Relaxed structures from a DFT study of a 5-layer stack of WSe2 in AbA BaB AbA BaB AbA stacking; sites lettered from the bottom, anions in capitals

They can include metastable forms, forms that only their symmetry keeps from distorting, and reference structures, such as a clean host or a free molecule. Many lattices were held, and may come from another functional.

A free-standing sheet (10 Se and 5 W atoms), relaxed in r2SCAN+rVV10:
15
Lattice="2.8606 -1.6516 0 2.8606 1.6516 0 0 0 44" pbc="T T F"
Se 0 0 7.13
W 1.907 0 8.797
Se 0 0 10.465
Se 1.907 0 13.734
W 0 0 15.402
Se 1.907 0 17.07
Se 0 0 20.332
W 1.907 0 22
Se 0 0 23.668
Se 1.907 0 26.93
W 0 0 28.598
Se 1.907 0 30.266
Se 0 0 33.535
W 1.907 0 35.203
Se 0 0 36.87

A free-standing sheet (10 Se and 5 W atoms), relaxed in rev-vdW-DF2:
15
Lattice="2.857 -1.6495 0 2.857 1.6495 0 0 0 44" pbc="T T F"
Se 0 0 7.202
W 1.905 0 8.888
Se 0 0 10.577
Se 1.905 0 13.755
W 0 0 15.444
Se 1.905 0 17.132
Se 0 0 20.311
W 1.905 0 22
Se 0 0 23.689
Se 1.905 0 26.868
W 0 0 28.556
Se 1.905 0 30.245
Se 0 0 33.423
W 1.905 0 35.112
Se 0 0 36.798

A free-standing sheet (10 Se and 5 W atoms), relaxed in optB86b-vdW:
15
Lattice="2.855 -1.6483 0 2.855 1.6483 0 0 0 44" pbc="T T F"
Se 0 0 7.177
W 1.903 0 8.864
Se 0 0 10.554
Se 1.903 0 13.742
W 0 0 15.431
Se 1.903 0 17.121
Se 0 0 20.311
W 1.903 0 22
Se 0 0 23.689
Se 1.903 0 26.879
W 0 0 28.569
Se 1.903 0 30.258
Se 0 0 33.446
W 1.903 0 35.136
Se 0 0 36.823

A free-standing sheet (10 Se and 5 W atoms), relaxed in LDA:
15
Lattice="2.8167 -1.6262 0 2.8167 1.6262 0 0 0 44" pbc="T T F"
Se 0 0 7.492
W 1.878 0 9.162
Se 0 0 10.836
Se 1.878 0 13.904
W 0 0 15.577
Se 1.878 0 17.25
Se 0 0 20.327
W 1.878 0 22
Se 0 0 23.673
Se 1.878 0 26.75
W 0 0 28.423
Se 1.878 0 30.096
Se 0 0 33.164
W 1.878 0 34.838
Se 0 0 36.508
